Relaxed structures: Fm-3m SnF3(100) on Pm-3m SrTiO3(100)

2 cells of SnF3(100) on 5 of SrTiO3(100), with [010] along [012]; the film is strained by +0.5% and +0.5% in the plane and +0.1% along its normal. The learned potential PET-MAD placed the film on the substrate, for up to three pairs of terminations. DFT then relaxed up to 6 Å on each side of the interface, with the rest of the substrate held and the rest of the film rigid, and the same atoms of each slab alone.

The interface (60 F, 75 O, 20 Sn, 25 Sr and 25 Ti atoms), relaxed in r2SCAN+rVV10:
205
Lattice="3.902 7.804 0 -7.804 3.902 0 0 0 51.84" pbc="T T F"
O -1.954 1.948 6.594
O -5.856 5.85 6.594
O -1.954 5.85 6.594
O 1.948 5.85 6.594
O -1.954 9.752 6.594
Sr -7.8 3.904 6.803
Sr -3.898 3.904 6.803
Sr 0.004 3.904 6.803
Sr -3.898 7.806 6.803
Sr 0.004 7.806 6.803
O -0.001 1.949 8.54
Ti -1.95 1.952 8.495
O -5.854 3.9 8.539
O -1.952 3.9 8.539
O 1.95 3.9 8.539
Ti -5.852 5.854 8.495
O -3.903 5.851 8.54
Ti -1.95 5.854 8.495
O -0.001 5.851 8.54
Ti 1.952 5.854 8.495
O -1.952 7.802 8.539
O 1.95 7.802 8.539
O -3.903 9.753 8.54
Ti -1.95 9.756 8.495
O -0.001 9.753 8.54
O -1.952 1.949 10.506
Sr -7.802 3.903 10.548
Sr -3.9 3.903 10.548
Sr 0.002 3.903 10.548
O -5.854 5.851 10.506
O -1.952 5.851 10.506
O 1.95 5.851 10.506
Sr -3.9 7.805 10.548
Sr 0.002 7.805 10.548
O -1.952 9.753 10.506
O -3.902 1.951 12.441
Ti -1.951 1.951 12.441
O 0 1.951 12.441
O -5.853 3.902 12.441
O -1.951 3.902 12.441
O 1.951 3.902 12.441
Ti -5.853 5.853 12.441
O -3.902 5.853 12.441
Ti -1.951 5.853 12.441
O 0 5.853 12.441
Ti 1.951 5.853 12.441
O -1.951 7.804 12.441
O 1.951 7.804 12.441
O -3.902 9.755 12.441
Ti -1.951 9.755 12.441
Sr 0 0 14.392
O -1.951 1.951 14.392
Sr -3.902 3.902 14.392
Sr 0 3.902 14.392
O -5.853 5.853 14.392
O -1.951 5.853 14.392
O 1.951 5.853 14.392
Sr -3.902 7.804 14.392
Sr 0 7.804 14.392
O -1.951 9.755 14.392
O -3.902 1.951 16.343
Ti -1.951 1.951 16.343
O 0 1.951 16.343
O -5.853 3.902 16.343
O -1.951 3.902 16.343
O 1.951 3.902 16.343
Ti -5.853 5.853 16.343
O -3.902 5.853 16.343
Ti -1.951 5.853 16.343
O 0 5.853 16.343
Ti 1.951 5.853 16.343
O -1.951 7.804 16.343
O 1.951 7.804 16.343
O -3.902 9.755 16.343
Ti -1.951 9.755 16.343
Sr 0 0 18.294
O -1.951 1.951 18.294
Sr -3.902 3.902 18.294
Sr 0 3.902 18.294
O -5.853 5.853 18.294
O -1.951 5.853 18.294
O 1.951 5.853 18.294
Sr -3.902 7.804 18.294
Sr 0 7.804 18.294
O -1.951 9.755 18.294
Ti -1.983 1.985 20.229
O -1.927 3.901 20.165
O 1.945 3.901 20.172
O -3.891 5.829 20.155
Ti -5.856 5.899 20.241
Ti -1.994 5.859 20.224
Ti 1.927 5.865 20.245
O -3.894 9.751 20.204
Ti -1.98 9.777 20.238
O 0.004 9.751 20.227
O 0.028 1.933 20.286
O -5.842 3.889 20.293
O -0.009 5.851 20.311
O -1.952 7.767 20.255
O 1.947 7.809 20.279
Sr -0.048 0.031 22.157
O -1.965 2.128 22.169
Sr -3.939 3.928 22.175
Sr -0.012 3.928 22.211
O 2.029 5.754 22.167
O -5.628 5.981 22.191
Sr -0.055 7.812 22.23
Sr -3.867 7.855 22.244
O -1.972 9.635 22.177
O -2.15 5.7 22.275
O -5.915 3.905 23.74
O 1.931 7.797 23.838
O -3.9 1.967 23.945
O 0.029 1.95 23.887
O -0.02 5.821 23.924
Ti -2.053 1.907 24.036
Ti -1.818 5.858 24.148
Ti 2.045 5.91 24.078
Ti -5.99 5.972 24.07
O -2.078 7.676 24.142
O -3.888 9.787 24.11
Ti -1.955 9.979 24.053
O -5.805 7.803 24.151
O -1.782 3.767 24.515
O -3.999 5.466 24.72
F -5.319 2.836 25.986
F 1.737 6.236 26.003
F -1.733 1.476 26.076
F -6.255 5.521 26.054
F -1.716 5.951 26.186
F -0.298 8.103 26.396
Sn -0.696 3.682 26.506
Sn -4.473 4.639 26.498
Sn -2.643 7.964 26.566
F -2.773 3.755 27.126
Sn 1.412 7.772 27.339
F -3.938 6.369 27.423
F 3.19 7.36 27.931
F -5.113 4.18 28.285
F 0.631 6.284 28.399
F 0.942 9.106 28.619
F -0.375 2.52 28.668
F -2.145 8.129 28.669
F -2.232 3.03 30.646
F -4.183 8.883 30.646
F -0.996 0.511 30.656
Sn -0.353 2.389 30.651
Sn -4.254 4.34 30.651
F 0.281 4.27 30.653
F -6.277 5.653 30.655
Sn 1.599 6.291 30.651
F -2.947 6.364 30.656
F -0.424 7.604 30.655
Sn -2.304 8.242 30.651
F -1.67 10.123 30.653
F -0.354 2.392 32.638
F -2.305 8.245 32.638
F -4.251 4.337 33.01
F 1.602 6.288 33.01
Sn -0.352 2.389 34.997
F -4.898 2.462 35.001
F -2.374 3.702 35.001
Sn -4.255 4.34 34.996
F 0.955 4.413 35.001
F -6.134 4.981 34.991
F -3.621 6.221 34.998
Sn 1.598 6.291 34.996
F -0.281 6.932 34.991
Sn -2.303 8.242 34.997
F 2.232 8.172 34.998
F -4.325 9.555 35.001
F -4.256 4.343 36.983
F 1.597 6.294 36.983
F -0.349 2.386 37.355
F -2.3 8.239 37.355
F -0.996 0.511 39.346
Sn -0.353 2.389 39.341
F -2.232 3.03 39.336
Sn -4.254 4.34 39.342
F 0.281 4.27 39.343
F -6.277 5.653 39.346
Sn 1.599 6.291 39.342
F -2.947 6.364 39.346
F -0.424 7.604 39.346
Sn -2.304 8.242 39.341
F -4.183 8.883 39.336
F -1.67 10.123 39.343
F -0.355 2.358 41.371
F -2.306 8.211 41.371
F -4.032 3.583 41.457
F 1.821 5.534 41.457
F -5.97 4.864 42.93
F -0.117 6.815 42.93
F -3.283 5.764 42.953
F 2.57 7.715 42.953
Sn -4.188 4.009 43.391
Sn 1.665 5.96 43.391
Sn -0.239 1.98 43.515
F 0.764 4.169 43.536
Sn -2.19 7.833 43.515
F -1.187 10.022 43.536
F -2.393 3.13 43.561
F -4.344 8.983 43.561
F -4.386 4.476 45.231
F 1.467 6.427 45.231

The strained slab of Fm-3m SnF3(100) alone (60 F and 20 Sn atoms), relaxed in r2SCAN+rVV10:
80
Lattice="3.902 7.804 0 -7.804 3.902 0 0 0 33.6" pbc="T T F"
F -3.784 4.504 6.583
F 1.389 6.288 6.598
F -6.154 5.302 8.117
F -1.345 10.351 8.181
Sn -0.819 2.409 8.287
F 0.126 4.429 8.347
F -0.757 7.107 8.275
Sn -2.717 8.127 8.285
Sn -4.452 4.346 8.36
Sn 1.081 6.231 8.472
F -3.544 6.126 8.847
F 1.884 8.014 8.838
F -2.672 3.463 8.91
F -5.028 9.203 8.914
F -4.908 4.242 10.285
F -0.408 2.412 10.402
F 0.592 6.131 10.381
F -2.369 8.294 10.403
F -1.038 0.555 12.438
Sn -0.395 2.433 12.433
F -2.274 3.074 12.428
F 0.238 4.314 12.435
Sn -4.296 4.384 12.433
F -6.319 5.697 12.437
Sn 1.557 6.335 12.433
F -2.989 6.408 12.438
F -0.466 7.648 12.437
Sn -2.346 8.286 12.433
F -4.225 8.927 12.428
F -1.713 10.168 12.435
F -0.396 2.436 14.42
F -2.347 8.289 14.42
F -4.293 4.381 14.792
F 1.56 6.332 14.792
Sn -0.394 2.433 16.778
F -4.94 2.506 16.783
F -2.417 3.746 16.782
Sn -4.297 4.384 16.778
F 0.913 4.457 16.783
F -6.176 5.025 16.773
F -3.664 6.266 16.78
Sn 1.556 6.335 16.778
F -0.323 6.976 16.773
F 2.189 8.216 16.78
Sn -2.345 8.286 16.778
F -4.368 9.599 16.782
F -4.298 4.387 18.765
F 1.555 6.338 18.765
F -0.391 2.43 19.137
F -2.342 8.283 19.137
F -1.038 0.555 21.128
Sn -0.395 2.433 21.123
F -2.274 3.074 21.118
F 0.238 4.314 21.125
Sn -4.296 4.384 21.124
F -6.319 5.697 21.127
Sn 1.557 6.335 21.124
F -2.989 6.408 21.128
F -0.466 7.648 21.127
Sn -2.346 8.286 21.123
F -4.225 8.927 21.118
F -1.713 10.168 21.125
F -0.397 2.402 23.153
F -4.075 3.627 23.239
F 1.778 5.578 23.239
F -2.348 8.255 23.153
F -6.012 4.908 24.712
F -3.325 5.808 24.735
F -0.159 6.859 24.712
F 2.527 7.759 24.735
Sn -4.23 4.053 25.173
Sn 1.623 6.004 25.173
Sn -0.282 2.024 25.297
F -2.435 3.174 25.343
F 0.721 4.213 25.317
Sn -2.233 7.877 25.297
F -4.386 9.027 25.343
F -1.23 10.066 25.317
F -4.428 4.52 27.012
F 1.425 6.471 27.012

The interface (60 F, 75 O, 20 Sn, 25 Sr and 25 Ti atoms), relaxed in r2SCAN+rVV10:
205
Lattice="3.902 7.804 0 -7.804 3.902 0 0 0 51.84" pbc="T T F"
O -3.856 1.979 6.544
O 0.046 1.979 6.544
O -5.815 3.936 6.538
O -1.913 3.936 6.538
O -3.856 5.881 6.544
O 0.046 5.881 6.544
O -5.815 7.838 6.538
O -1.913 7.838 6.538
O 1.989 7.838 6.538
O -3.856 9.783 6.544
Ti -2.012 1.905 6.632
Ti -5.914 5.807 6.632
Ti -2.012 5.807 6.632
Ti 1.89 5.807 6.632
Ti -2.012 9.709 6.632
Sr -3.937 3.886 8.372
Sr -0.035 3.886 8.372
Sr -3.937 7.788 8.372
Sr -0.035 7.788 8.372
Sr 3.867 7.788 8.372
O -1.932 1.957 8.473
O -5.834 5.859 8.473
O -1.932 5.859 8.473
O 1.97 5.859 8.473
O -1.932 9.761 8.473
Ti -1.994 1.948 10.44
O -3.88 1.952 10.423
O 0.022 1.952 10.423
O -5.825 3.902 10.424
O -1.923 3.902 10.424
Ti -5.896 5.85 10.44
Ti -1.994 5.85 10.44
Ti 1.908 5.85 10.44
O -3.88 5.854 10.423
O 0.022 5.854 10.423
O -5.825 7.804 10.424
O -1.923 7.804 10.424
O 1.979 7.804 10.424
O -3.88 9.755 10.423
Ti -1.994 9.752 10.44
Sr 0 0 12.362
O -1.951 1.951 12.362
Sr -3.902 3.902 12.362
Sr 0 3.902 12.362
O -5.853 5.853 12.362
O -1.951 5.853 12.362
O 1.951 5.853 12.362
Sr -3.902 7.804 12.362
Sr 0 7.804 12.362
O -1.951 9.755 12.362
O -3.902 1.951 14.313
Ti -1.951 1.951 14.313
O 0 1.951 14.313
O -5.853 3.902 14.313
O -1.951 3.902 14.313
O 1.951 3.902 14.313
Ti -5.853 5.853 14.313
O -3.902 5.853 14.313
Ti -1.951 5.853 14.313
O 0 5.853 14.313
Ti 1.951 5.853 14.313
O -1.951 7.804 14.313
O 1.951 7.804 14.313
O -3.902 9.755 14.313
Ti -1.951 9.755 14.313
Sr 0 0 16.264
O -1.951 1.951 16.264
Sr -3.902 3.902 16.264
Sr 0 3.902 16.264
O -5.853 5.853 16.264
O -1.951 5.853 16.264
O 1.951 5.853 16.264
Sr -3.902 7.804 16.264
Sr 0 7.804 16.264
O -1.951 9.755 16.264
O -3.902 1.951 18.215
Ti -1.951 1.951 18.215
O 0 1.951 18.215
O -5.853 3.902 18.215
O -1.951 3.902 18.215
O 1.951 3.902 18.215
Ti -5.853 5.853 18.215
O -3.902 5.853 18.215
Ti -1.951 5.853 18.215
O 0 5.853 18.215
Ti 1.951 5.853 18.215
O -1.951 7.804 18.215
O 1.951 7.804 18.215
O -3.902 9.755 18.215
Ti -1.951 9.755 18.215
Sr -3.908 3.909 20.133
Sr 0.003 3.955 20.134
O -2.009 5.816 20.132
O 1.958 5.827 20.137
Sr -3.882 7.817 20.149
Sr -0.031 7.775 20.147
O -1.941 9.762 20.125
Sr -3.893 11.641 20.143
O -1.888 1.98 20.191
O -5.895 5.884 20.218
O -0.023 5.835 22.004
O -1.963 7.795 22.026
O -3.862 1.938 22.11
Ti -1.931 1.948 22.053
O -5.872 3.892 22.064
Ti -5.854 5.833 22.124
O 1.981 7.848 22.094
O -3.913 9.728 22.115
O -1.955 3.887 22.151
O -3.939 5.847 22.167
Ti 1.943 5.849 22.187
Ti -1.943 5.868 22.172
Ti -1.953 9.739 22.168
O 0.001 1.969 22.287
O -5.843 7.762 22.278
Sr -3.917 3.854 23.848
Sr -0.002 4.006 23.964
O -1.921 5.931 24.027
O 1.792 5.999 23.963
Sr -0.004 7.806 23.992
Sr -3.804 7.858 24.007
O -1.932 9.691 23.992
Sr -3.929 11.634 23.992
O -2.004 2.002 24.323
O -5.805 5.489 24.32
F -5.835 7.757 25.602
F -4.272 10.157 25.964
F -0.149 1.309 26.231
F -3.654 3.403 26.213
F -0.995 3.885 26.239
Sn -2.08 2.158 26.312
F 0.606 8.403 26.292
Sn -5.75 5.552 26.442
F 0.658 5.883 26.661
Sn 2.421 5.143 27.144
Sn -1.651 6.069 27.114
F -3.774 7.865 27.119
F -1.966 2.047 28.225
F 1.529 3.773 28.193
F -2.418 4.793 28.416
F 2.883 6.237 28.668
F -6.391 4.954 28.848
F -0.566 6.972 28.807
F -0.179 2.283 30.804
Sn -2.443 3.114 30.8
F -4.705 3.945 30.795
Sn -6.344 5.064 30.8
F -1.608 5.374 30.805
F 1.148 5.896 30.795
F -5.22 6.699 30.802
Sn -0.491 7.015 30.8
F -2.13 8.136 30.804
F 0.633 8.65 30.802
Sn -4.394 8.967 30.8
F -3.559 11.227 30.805
F -6.341 5.065 32.787
F -0.488 7.016 32.787
F -2.448 3.115 33.159
F -4.399 8.967 33.159
F -0.803 1.994 35.14
Sn -2.442 3.113 35.145
F -4.081 4.234 35.149
F -1.318 4.748 35.147
Sn -6.345 5.065 35.145
F 1.772 6.185 35.149
Sn -0.492 7.016 35.145
F -5.51 7.325 35.15
F -2.754 7.847 35.14
Sn -4.393 8.966 35.145
F 0.343 9.276 35.15
F -3.268 10.601 35.147
F -2.439 3.114 37.132
F -4.39 8.967 37.132
F -6.35 5.065 37.504
F -0.497 7.016 37.504
F -0.179 2.283 39.494
Sn -2.443 3.114 39.49
F -4.705 3.945 39.485
Sn -6.344 5.064 39.49
F -1.608 5.374 39.495
F 1.148 5.896 39.485
F -5.22 6.699 39.492
Sn -0.491 7.015 39.49
F -2.13 8.136 39.494
F 0.633 8.65 39.492
Sn -4.394 8.967 39.49
F -3.559 11.227 39.495
F -6.368 5.044 41.52
F -0.515 6.995 41.52
F -3.182 2.837 41.606
F -5.133 8.69 41.606
F -0.995 2.055 43.079
F -1.886 4.745 43.102
F -2.946 7.908 43.079
F -3.837 10.598 43.102
Sn -2.748 2.968 43.54
Sn -4.699 8.821 43.54
F -4.528 3.876 43.71
Sn -6.74 4.909 43.663
F 1.325 5.827 43.71
Sn -0.887 6.86 43.663
F -5.591 7.025 43.684
F 0.262 8.976 43.684
F -2.255 3.09 45.379
F -4.206 8.942 45.379
